Relaxed structures from a DFT study of these cases:
- MoOCl4 adsorbed on a full inhibitor layer of bis(dimethylamino)dimethylsilane (bound by SiMe2(NMe2)2 → SiC4H12N* + C2H6N*; 1.1 per nm²) on bare TiN(100)
- the reaction MoOCl4 → MoOCl3* + Cl* at a full inhibitor layer of bis(dimethylamino)dimethylsilane (bound by SiMe2(NMe2)2 → SiC4H12N* + C2H6N*; 1.1 per nm²) on bare TiN(100)
- MoOCl4 adsorbed on a full inhibitor layer of bis(dimethylamino)dimethylsilane (bound by SiMe2(NMe2)2 → SiC4H12N* + C2H6N*; 1.1 per nm²), less one molecule per cell, on bare TiN(100)

They can include metastable forms and reference structures, such as a clean host or a free molecule. Learned potentials proposed many of the starting structures, and made any amorphous part.

A slab (C6Cl4H18MoN82OSiTi80), relaxed in r2SCAN+rVV10 with the first 80 atoms held:
193
Lattice="13.3585 0 0 0 13.3585 0 0 0 22.5" pbc="T T F"
N 0 0 6
N 6.679 0 6
Ti 4.676 0.668 6
Ti 11.355 0.668 6
N 2.672 1.336 6
N 9.351 1.336 6
Ti 0.668 2.004 6
Ti 7.347 2.004 6
N 5.343 2.672 6
N 12.023 2.672 6
Ti 3.34 3.34 6
Ti 10.019 3.34 6
N 1.336 4.008 6
N 8.015 4.008 6
Ti 6.011 4.676 6
Ti 12.691 4.676 6
N 4.008 5.343 6
N 10.687 5.343 6
Ti 2.004 6.011 6
Ti 8.683 6.011 6
N 0 6.679 6
N 6.679 6.679 6
Ti 4.676 7.347 6
Ti 11.355 7.347 6
N 2.672 8.015 6
N 9.351 8.015 6
Ti 0.668 8.683 6
Ti 7.347 8.683 6
N 5.343 9.351 6
N 12.023 9.351 6
Ti 3.34 10.019 6
Ti 10.019 10.019 6
N 1.336 10.687 6
N 8.015 10.687 6
Ti 6.011 11.355 6
Ti 12.691 11.355 6
N 4.008 12.023 6
N 10.687 12.023 6
Ti 2.004 12.691 6
Ti 8.683 12.691 6
Ti 0 0 8.112
Ti 6.679 0 8.112
N 4.676 0.668 8.112
N 11.355 0.668 8.112
Ti 2.672 1.336 8.112
Ti 9.351 1.336 8.112
N 0.668 2.004 8.112
N 7.347 2.004 8.112
Ti 5.343 2.672 8.112
Ti 12.023 2.672 8.112
N 3.34 3.34 8.112
N 10.019 3.34 8.112
Ti 1.336 4.008 8.112
Ti 8.015 4.008 8.112
N 6.011 4.676 8.112
N 12.691 4.676 8.112
Ti 4.008 5.343 8.112
Ti 10.687 5.343 8.112
N 2.004 6.011 8.112
N 8.683 6.011 8.112
Ti 0 6.679 8.112
Ti 6.679 6.679 8.112
N 4.676 7.347 8.112
N 11.355 7.347 8.112
Ti 2.672 8.015 8.112
Ti 9.351 8.015 8.112
N 0.668 8.683 8.112
N 7.347 8.683 8.112
Ti 5.343 9.351 8.112
Ti 12.023 9.351 8.112
N 3.34 10.019 8.112
N 10.019 10.019 8.112
Ti 1.336 10.687 8.112
Ti 8.015 10.687 8.112
N 6.011 11.355 8.112
N 12.691 11.355 8.112
Ti 4.008 12.023 8.112
Ti 10.687 12.023 8.112
N 2.004 12.691 8.112
N 8.683 12.691 8.112
Ti 11.372 0.628 10.217
N 2.672 1.327 10.24
N 9.36 1.334 10.238
Ti 0.665 1.996 10.204
Ti 7.331 1.995 10.231
N 5.34 2.669 10.234
N 12.018 2.666 10.234
Ti 3.345 3.339 10.218
Ti 10.017 3.335 10.214
N 1.332 4.011 10.232
N 8.014 4.007 10.234
Ti 6.004 4.669 10.226
Ti 12.686 4.68 10.215
N 10.685 5.345 10.233
N 4.008 5.357 10.235
Ti 2.006 6.018 10.217
Ti 8.683 6.012 10.216
N 0.005 6.69 10.237
N 6.68 6.681 10.236
Ti 4.69 7.378 10.206
Ti 11.361 7.353 10.207
N 2.665 8.019 10.238
N 9.343 8.024 10.241
Ti 0.653 8.727 10.214
Ti 7.313 8.7 10.218
Ti 3.358 10.019 10.237
Ti 10.054 10.034 10.225
N 1.343 10.683 10.245
N 8.023 10.685 10.24
Ti 6.001 11.345 10.238
N 4.001 12.026 10.244
Ti 1.974 12.662 10.218
Ti 8.673 12.695 10.224
N 6.681 13.35 10.247
Ti 4.689 0.663 10.262
N 5.342 9.354 10.255
N 12.023 9.354 10.266
Ti 12.695 11.354 10.328
N 10.687 12.021 10.274
N 13.357 13.352 10.269
Ti 2.589 1.383 12.216
Ti 9.366 1.361 12.224
Ti 12.033 2.689 12.221
Ti 5.357 2.765 12.237
Ti 1.336 4.039 12.218
Ti 8.03 4.015 12.224
Ti 3.986 5.35 12.222
Ti 10.679 5.333 12.223
Ti 0.003 6.661 12.224
Ti 6.675 6.663 12.227
Ti 2.678 8.017 12.228
Ti 9.343 7.998 12.221
Ti 8.009 10.673 12.225
Ti 3.986 11.927 12.244
N 11.348 0.69 12.327
N 0.67 2.039 12.308
N 4.666 7.326 12.324
N 11.343 7.321 12.307
N 0.673 8.657 12.309
N 3.357 10.005 12.338
N 9.999 10.002 12.334
N 6.012 11.355 12.346
N 2.022 12.71 12.307
N 8.68 12.695 12.338
Ti 6.787 13.356 12.323
Ti 13.348 0.003 12.428
N 7.352 2.018 12.363
N 3.328 3.347 12.378
N 10.022 3.341 12.382
N 6.01 4.685 12.399
N 12.688 4.681 12.384
N 2.001 6.022 12.384
N 8.687 6.012 12.387
N 7.351 8.676 12.359
Ti 12.005 9.317 12.407
N 12.684 11.344 12.35
Ti 10.682 12.027 12.458
N 4.658 0.682 12.636
Ti 5.371 9.311 12.595
Ti 1.3 10.692 12.553
Si 4.869 0.531 14.373
O 1.306 10.702 14.403
N 5.294 9.127 14.533
Mo 12.87 11.339 14.511
N 6.582 0.071 14.62
H 3.185 9.147 14.698
H 3.855 11.554 14.658
Cl 0.159 0.309 14.808
H 5.102 3.02 14.845
Cl 11.994 9.077 14.801
H 7.315 2.051 14.86
H 7.366 9.143 14.927
H 6.158 11.359 14.851
Cl 10.493 12.119 14.888
H 8.51 0.763 15.116
H 7.862 11.824 15.089
C 3.791 12.559 15.103
H 2.735 12.832 15.104
C 4.55 2.157 15.24
H 3.488 2.412 15.2
H 3.971 7.627 15.231
C 4.065 8.728 15.193
C 7.466 1.056 15.272
C 6.822 12.117 15.258
C 6.431 8.795 15.367
H 6.519 7.704 15.518
H 4.093 12.406 16.145
H 4.034 9.086 16.23
H 4.833 2.067 16.294
H 6.671 12.181 16.343
H 7.29 1.082 16.353
H 6.335 9.243 16.366
Cl 13.109 11.265 16.893

A slab (C6Cl4H18MoN82OSiTi80), relaxed in r2SCAN+rVV10 with the first 80 atoms held:
193
Lattice="13.3585 0 0 0 13.3585 0 0 0 22.5" pbc="T T F"
N 0 0 6
N 6.679 0 6
Ti 4.676 0.668 6
Ti 11.355 0.668 6
N 2.672 1.336 6
N 9.351 1.336 6
Ti 0.668 2.004 6
Ti 7.347 2.004 6
N 5.343 2.672 6
N 12.023 2.672 6
Ti 3.34 3.34 6
Ti 10.019 3.34 6
N 1.336 4.008 6
N 8.015 4.008 6
Ti 6.011 4.676 6
Ti 12.691 4.676 6
N 4.008 5.343 6
N 10.687 5.343 6
Ti 2.004 6.011 6
Ti 8.683 6.011 6
N 0 6.679 6
N 6.679 6.679 6
Ti 4.676 7.347 6
Ti 11.355 7.347 6
N 2.672 8.015 6
N 9.351 8.015 6
Ti 0.668 8.683 6
Ti 7.347 8.683 6
N 5.343 9.351 6
N 12.023 9.351 6
Ti 3.34 10.019 6
Ti 10.019 10.019 6
N 1.336 10.687 6
N 8.015 10.687 6
Ti 6.011 11.355 6
Ti 12.691 11.355 6
N 4.008 12.023 6
N 10.687 12.023 6
Ti 2.004 12.691 6
Ti 8.683 12.691 6
Ti 0 0 8.112
Ti 6.679 0 8.112
N 4.676 0.668 8.112
N 11.355 0.668 8.112
Ti 2.672 1.336 8.112
Ti 9.351 1.336 8.112
N 0.668 2.004 8.112
N 7.347 2.004 8.112
Ti 5.343 2.672 8.112
Ti 12.023 2.672 8.112
N 3.34 3.34 8.112
N 10.019 3.34 8.112
Ti 1.336 4.008 8.112
Ti 8.015 4.008 8.112
N 6.011 4.676 8.112
N 12.691 4.676 8.112
Ti 4.008 5.343 8.112
Ti 10.687 5.343 8.112
N 2.004 6.011 8.112
N 8.683 6.011 8.112
Ti 0 6.679 8.112
Ti 6.679 6.679 8.112
N 4.676 7.347 8.112
N 11.355 7.347 8.112
Ti 2.672 8.015 8.112
Ti 9.351 8.015 8.112
N 0.668 8.683 8.112
N 7.347 8.683 8.112
Ti 5.343 9.351 8.112
Ti 12.023 9.351 8.112
N 3.34 10.019 8.112
N 10.019 10.019 8.112
Ti 1.336 10.687 8.112
Ti 8.015 10.687 8.112
N 6.011 11.355 8.112
N 12.691 11.355 8.112
Ti 4.008 12.023 8.112
Ti 10.687 12.023 8.112
N 2.004 12.691 8.112
N 8.683 12.691 8.112
Ti 11.371 0.628 10.218
N 2.672 1.326 10.239
N 9.36 1.334 10.238
Ti 0.665 1.996 10.204
Ti 7.332 1.994 10.231
N 5.34 2.669 10.235
N 12.018 2.666 10.234
Ti 3.345 3.339 10.219
Ti 10.017 3.336 10.213
N 1.333 4.01 10.231
N 8.014 4.007 10.233
Ti 6.004 4.67 10.226
Ti 12.685 4.68 10.216
N 10.685 5.345 10.233
N 4.008 5.357 10.235
Ti 2.006 6.019 10.217
Ti 8.684 6.012 10.216
N 0.004 6.689 10.236
N 6.681 6.681 10.235
Ti 4.69 7.377 10.206
Ti 11.36 7.353 10.209
N 2.665 8.019 10.238
N 9.343 8.024 10.241
Ti 0.653 8.726 10.213
Ti 7.313 8.7 10.217
Ti 3.358 10.019 10.238
Ti 10.053 10.034 10.226
N 1.344 10.683 10.247
N 8.022 10.685 10.24
Ti 6.001 11.346 10.239
N 4.001 12.026 10.245
Ti 1.974 12.663 10.218
Ti 8.672 12.695 10.224
N 6.681 13.35 10.248
Ti 4.689 0.663 10.26
N 5.341 9.354 10.255
N 12.023 9.354 10.267
Ti 12.697 11.354 10.329
N 10.687 12.021 10.275
N 13.357 13.351 10.271
Ti 2.588 1.384 12.215
Ti 9.366 1.362 12.225
Ti 12.034 2.69 12.221
Ti 5.357 2.765 12.236
Ti 1.337 4.039 12.217
Ti 8.03 4.015 12.224
Ti 3.986 5.35 12.222
Ti 10.679 5.333 12.224
Ti 0.004 6.66 12.224
Ti 6.676 6.663 12.226
Ti 2.678 8.02 12.229
Ti 9.341 7.999 12.22
Ti 8.008 10.673 12.225
Ti 3.986 11.924 12.246
Ti 6.787 0 12.323
N 11.347 0.69 12.327
N 0.671 2.041 12.308
N 4.666 7.326 12.323
N 11.343 7.321 12.309
N 0.672 8.658 12.308
N 3.359 10.003 12.338
N 9.999 10.001 12.334
N 6.012 11.354 12.349
N 2.021 12.71 12.307
N 8.68 12.695 12.34
N 7.352 2.018 12.363
N 3.328 3.348 12.378
N 10.022 3.342 12.382
N 6.01 4.686 12.399
N 12.688 4.681 12.384
N 2.001 6.022 12.384
N 8.687 6.012 12.387
N 7.352 8.675 12.358
Ti 12.005 9.311 12.401
N 12.682 11.342 12.354
Ti 13.348 13.357 12.435
Ti 1.296 10.695 12.543
Ti 10.674 12.03 12.451
N 4.658 0.684 12.635
Ti 5.37 9.31 12.595
Si 4.867 0.534 14.372
O 1.31 10.707 14.404
N 5.298 9.118 14.533
Mo 12.885 11.347 14.514
N 6.582 0.082 14.622
H 3.189 9.079 14.693
H 3.873 11.551 14.669
Cl 0.164 0.313 14.813
H 5.064 3.036 14.841
Cl 11.992 9.088 14.799
H 7.303 2.065 14.861
H 7.368 9.184 14.929
H 6.169 11.369 14.851
Cl 10.499 12.121 14.885
H 8.507 0.785 15.114
H 7.868 11.844 15.103
C 3.794 12.559 15.104
H 2.735 12.822 15.096
C 4.539 2.159 15.242
H 3.471 2.393 15.218
H 4.016 7.572 15.208
C 4.08 8.676 15.185
C 7.462 1.071 15.272
C 6.825 12.131 15.263
C 6.441 8.813 15.368
H 6.557 7.723 15.517
H 4.09 12.419 16.15
H 4.035 9.021 16.226
H 4.837 2.073 16.291
H 6.664 12.194 16.346
H 7.287 1.095 16.354
H 6.334 9.255 16.368
Cl 13.107 11.277 16.898

A slab (C6Cl4H18MoN82OSiTi80), relaxed in r2SCAN+rVV10 with the first 80 atoms held:
193
Lattice="13.3585 0 0 0 13.3585 0 0 0 22.5" pbc="T T F"
N 0 0 6
N 6.679 0 6
Ti 4.676 0.668 6
Ti 11.355 0.668 6
N 2.672 1.336 6
N 9.351 1.336 6
Ti 0.668 2.004 6
Ti 7.347 2.004 6
N 5.343 2.672 6
N 12.023 2.672 6
Ti 3.34 3.34 6
Ti 10.019 3.34 6
N 1.336 4.008 6
N 8.015 4.008 6
Ti 6.011 4.676 6
Ti 12.691 4.676 6
N 4.008 5.343 6
N 10.687 5.343 6
Ti 2.004 6.011 6
Ti 8.683 6.011 6
N 0 6.679 6
N 6.679 6.679 6
Ti 4.676 7.347 6
Ti 11.355 7.347 6
N 2.672 8.015 6
N 9.351 8.015 6
Ti 0.668 8.683 6
Ti 7.347 8.683 6
N 5.343 9.351 6
N 12.023 9.351 6
Ti 3.34 10.019 6
Ti 10.019 10.019 6
N 1.336 10.687 6
N 8.015 10.687 6
Ti 6.011 11.355 6
Ti 12.691 11.355 6
N 4.008 12.023 6
N 10.687 12.023 6
Ti 2.004 12.691 6
Ti 8.683 12.691 6
Ti 0 0 8.112
Ti 6.679 0 8.112
N 4.676 0.668 8.112
N 11.355 0.668 8.112
Ti 2.672 1.336 8.112
Ti 9.351 1.336 8.112
N 0.668 2.004 8.112
N 7.347 2.004 8.112
Ti 5.343 2.672 8.112
Ti 12.023 2.672 8.112
N 3.34 3.34 8.112
N 10.019 3.34 8.112
Ti 1.336 4.008 8.112
Ti 8.015 4.008 8.112
N 6.011 4.676 8.112
N 12.691 4.676 8.112
Ti 4.008 5.343 8.112
Ti 10.687 5.343 8.112
N 2.004 6.011 8.112
N 8.683 6.011 8.112
Ti 0 6.679 8.112
Ti 6.679 6.679 8.112
N 4.676 7.347 8.112
N 11.355 7.347 8.112
Ti 2.672 8.015 8.112
Ti 9.351 8.015 8.112
N 0.668 8.683 8.112
N 7.347 8.683 8.112
Ti 5.343 9.351 8.112
Ti 12.023 9.351 8.112
N 3.34 10.019 8.112
N 10.019 10.019 8.112
Ti 1.336 10.687 8.112
Ti 8.015 10.687 8.112
N 6.011 11.355 8.112
N 12.691 11.355 8.112
Ti 4.008 12.023 8.112
Ti 10.687 12.023 8.112
N 2.004 12.691 8.112
N 8.683 12.691 8.112
Ti 11.371 0.628 10.218
N 2.672 1.327 10.239
N 9.36 1.334 10.238
Ti 0.666 1.997 10.204
Ti 7.332 1.995 10.231
N 5.34 2.669 10.234
N 12.018 2.666 10.233
Ti 3.345 3.339 10.219
Ti 10.016 3.335 10.213
N 1.333 4.011 10.231
N 8.014 4.007 10.234
Ti 6.004 4.67 10.226
Ti 12.685 4.68 10.215
N 10.685 5.345 10.233
N 4.008 5.357 10.235
Ti 2.006 6.019 10.218
Ti 8.683 6.012 10.217
N 0.005 6.689 10.237
N 6.68 6.681 10.236
Ti 4.69 7.377 10.206
Ti 11.361 7.354 10.208
N 2.665 8.019 10.239
N 9.343 8.024 10.241
Ti 0.652 8.727 10.213
Ti 7.313 8.7 10.217
Ti 3.357 10.019 10.237
Ti 10.054 10.034 10.225
N 1.344 10.683 10.245
N 8.023 10.684 10.24
Ti 6.001 11.345 10.238
N 4.001 12.025 10.244
Ti 1.975 12.663 10.218
Ti 8.673 12.695 10.224
N 6.681 13.35 10.247
Ti 4.689 0.663 10.262
N 5.341 9.354 10.255
N 12.023 9.355 10.267
Ti 12.696 11.353 10.331
N 10.687 12.021 10.273
N 13.357 13.352 10.269
Ti 2.591 1.383 12.216
Ti 9.367 1.362 12.225
Ti 12.032 2.689 12.221
Ti 5.357 2.765 12.237
Ti 1.336 4.038 12.218
Ti 8.03 4.015 12.224
Ti 3.986 5.349 12.223
Ti 10.678 5.332 12.223
Ti 0.002 6.661 12.224
Ti 6.676 6.664 12.226
Ti 2.678 8.017 12.229
Ti 9.344 7.999 12.221
Ti 8.008 10.672 12.225
Ti 3.984 11.927 12.244
N 11.347 0.689 12.328
N 0.67 2.037 12.311
N 4.666 7.326 12.324
N 11.343 7.32 12.305
N 0.673 8.656 12.307
N 3.359 10.005 12.337
N 9.999 10.001 12.335
N 6.012 11.354 12.346
N 2.022 12.71 12.307
N 8.681 12.694 12.339
Ti 6.787 13.356 12.322
Ti 13.351 0.01 12.418
N 7.352 2.018 12.363
N 3.328 3.348 12.378
N 10.022 3.342 12.382
N 6.01 4.686 12.399
N 12.688 4.681 12.383
N 2.001 6.021 12.384
N 8.688 6.012 12.387
N 7.351 8.676 12.358
Ti 12.009 9.322 12.414
N 12.684 11.349 12.353
Ti 1.297 10.69 12.546
Ti 10.674 12.026 12.451
N 4.659 0.682 12.636
Ti 5.369 9.313 12.594
Si 4.872 0.532 14.373
O 1.313 10.694 14.403
N 5.293 9.125 14.532
Mo 12.876 11.308 14.514
N 6.584 0.067 14.619
H 3.184 9.148 14.698
H 3.854 11.558 14.661
Cl 0.154 0.286 14.807
H 5.117 3.02 14.838
Cl 11.997 9.054 14.804
H 7.322 2.045 14.859
H 7.365 9.145 14.929
H 6.155 11.356 14.85
Cl 10.496 12.101 14.886
H 8.514 0.754 15.112
H 7.861 11.817 15.084
C 3.791 12.563 15.104
H 2.735 12.839 15.102
C 4.562 2.161 15.237
H 3.501 2.422 15.198
H 3.967 7.622 15.219
C 4.064 8.723 15.189
C 7.472 1.05 15.269
C 6.822 12.113 15.255
C 6.43 8.789 15.364
H 6.523 7.696 15.503
H 4.091 12.413 16.147
H 4.033 9.073 16.229
H 4.846 2.072 16.29
H 6.674 12.176 16.34
H 7.297 1.074 16.351
H 6.331 9.224 16.368
Cl 13.118 11.24 16.895

A slab (C6Cl4H18MoN82OSiTi80, net moment 1.3 μB), relaxed in r2SCAN+rVV10 with the first 80 atoms held:
193
Lattice="13.3585 0 0 0 13.3585 0 0 0 22.5" pbc="T T F"
N 0 0 6
N 6.679 0 6
Ti 4.676 0.668 6
Ti 11.355 0.668 6
N 2.672 1.336 6
N 9.351 1.336 6
Ti 0.668 2.004 6
Ti 7.347 2.004 6
N 5.343 2.672 6
N 12.023 2.672 6
Ti 3.34 3.34 6
Ti 10.019 3.34 6
N 1.336 4.008 6
N 8.015 4.008 6
Ti 6.011 4.676 6
Ti 12.691 4.676 6
N 4.008 5.343 6
N 10.687 5.343 6
Ti 2.004 6.011 6
Ti 8.683 6.011 6
N 0 6.679 6
N 6.679 6.679 6
Ti 4.676 7.347 6
Ti 11.355 7.347 6
N 2.672 8.015 6
N 9.351 8.015 6
Ti 0.668 8.683 6
Ti 7.347 8.683 6
N 5.343 9.351 6
N 12.023 9.351 6
Ti 3.34 10.019 6
Ti 10.019 10.019 6
N 1.336 10.687 6
N 8.015 10.687 6
Ti 6.011 11.355 6
Ti 12.691 11.355 6
N 4.008 12.023 6
N 10.687 12.023 6
Ti 2.004 12.691 6
Ti 8.683 12.691 6
Ti 0 0 8.112
Ti 6.679 0 8.112
N 4.676 0.668 8.112
N 11.355 0.668 8.112
Ti 2.672 1.336 8.112
Ti 9.351 1.336 8.112
N 0.668 2.004 8.112
N 7.347 2.004 8.112
Ti 5.343 2.672 8.112
Ti 12.023 2.672 8.112
N 3.34 3.34 8.112
N 10.019 3.34 8.112
Ti 1.336 4.008 8.112
Ti 8.015 4.008 8.112
N 6.011 4.676 8.112
N 12.691 4.676 8.112
Ti 4.008 5.343 8.112
Ti 10.687 5.343 8.112
N 2.004 6.011 8.112
N 8.683 6.011 8.112
Ti 0 6.679 8.112
Ti 6.679 6.679 8.112
N 4.676 7.347 8.112
N 11.355 7.347 8.112
Ti 2.672 8.015 8.112
Ti 9.351 8.015 8.112
N 0.668 8.683 8.112
N 7.347 8.683 8.112
Ti 5.343 9.351 8.112
Ti 12.023 9.351 8.112
N 3.34 10.019 8.112
N 10.019 10.019 8.112
Ti 1.336 10.687 8.112
Ti 8.015 10.687 8.112
N 6.011 11.355 8.112
N 12.691 11.355 8.112
Ti 4.008 12.023 8.112
Ti 10.687 12.023 8.112
N 2.004 12.691 8.112
N 8.683 12.691 8.112
Ti 11.373 0.632 10.219
N 2.672 1.326 10.24
N 9.359 1.334 10.237
Ti 0.666 1.995 10.209
Ti 7.331 1.995 10.228
N 5.34 2.669 10.234
N 12.019 2.666 10.234
Ti 3.346 3.34 10.218
Ti 10.018 3.336 10.211
N 1.334 4.01 10.231
N 8.015 4.007 10.233
Ti 6.005 4.67 10.225
Ti 12.686 4.678 10.212
N 10.686 5.346 10.234
N 4.008 5.357 10.234
Ti 2.004 6.017 10.215
Ti 8.684 6.013 10.216
N 0.005 6.69 10.238
N 6.681 6.681 10.235
Ti 4.692 7.377 10.205
Ti 11.364 7.355 10.212
N 2.667 8.018 10.236
N 9.344 8.023 10.241
Ti 0.654 8.732 10.218
Ti 7.313 8.701 10.217
Ti 3.357 10.02 10.229
Ti 10.054 10.031 10.226
N 8.022 10.685 10.24
Ti 6.001 11.345 10.235
N 4.003 12.026 10.239
Ti 1.973 12.656 10.224
Ti 8.678 12.693 10.23
N 6.681 13.351 10.247
Ti 4.687 0.664 10.253
N 5.341 9.354 10.256
N 12.024 9.356 10.264
N 1.339 10.684 10.251
N 10.69 12.02 10.271
N -0.001 13.351 10.264
Ti 12.693 11.353 10.354
Ti 2.594 1.383 12.216
Ti 9.37 1.364 12.225
Ti 12.03 2.685 12.223
Ti 5.357 2.765 12.234
Ti 1.336 4.032 12.218
Ti 8.031 4.013 12.222
Ti 10.681 5.337 12.223
Ti 3.987 5.35 12.221
Ti 0.005 6.661 12.226
Ti 6.677 6.665 12.225
Ti 2.677 8.007 12.224
Ti 9.347 8.001 12.222
Ti 8.008 10.667 12.226
Ti 3.989 11.942 12.239
N 11.347 0.69 12.329
N 0.672 2.04 12.317
N 4.669 7.322 12.321
N 11.343 7.314 12.309
N 0.677 8.655 12.308
N 3.355 10.006 12.342
N 9.999 10.001 12.335
N 6.015 11.355 12.343
N 2.024 12.705 12.308
N 8.674 12.697 12.348
Ti 6.794 13.353 12.324
Ti -0.001 0.028 12.389
N 7.351 2.021 12.359
N 3.331 3.348 12.375
N 10.022 3.344 12.38
N 6.011 4.685 12.398
N 12.689 4.681 12.379
N 2.003 6.019 12.382
N 8.687 6.012 12.384
N 7.35 8.674 12.356
Ti 12.005 9.311 12.393
N 12.699 11.347 12.432
Ti 10.63 12.041 12.407
N 4.658 0.683 12.633
Ti 5.364 9.317 12.587
Ti 1.369 10.661 12.618
Si 4.863 0.533 14.372
O 1.296 10.691 14.384
N 5.295 9.125 14.526
N 6.575 0.077 14.621
Mo 12.775 11.327 14.642
H 3.186 9.114 14.699
H 3.866 11.553 14.655
Cl 0.147 0.312 14.81
H 5.078 3.026 14.847
Cl 11.968 9.019 14.809
H 7.302 2.058 14.86
H 7.367 9.168 14.918
H 6.15 11.365 14.854
Cl 10.427 12.126 14.877
H 8.499 0.774 15.127
H 7.85 11.831 15.111
C 3.786 12.558 15.094
H 2.727 12.822 15.081
C 4.533 2.158 15.239
H 3.469 2.405 15.196
H 3.995 7.598 15.21
C 4.074 8.701 15.185
C 7.454 1.065 15.275
C 6.808 12.125 15.267
C 6.438 8.802 15.355
H 6.543 7.71 15.494
H 4.078 12.414 16.141
H 4.042 9.046 16.227
H 4.812 2.066 16.293
H 6.644 12.191 16.349
H 7.27 1.093 16.356
H 6.336 9.237 16.359
Cl 13.016 11.26 16.987
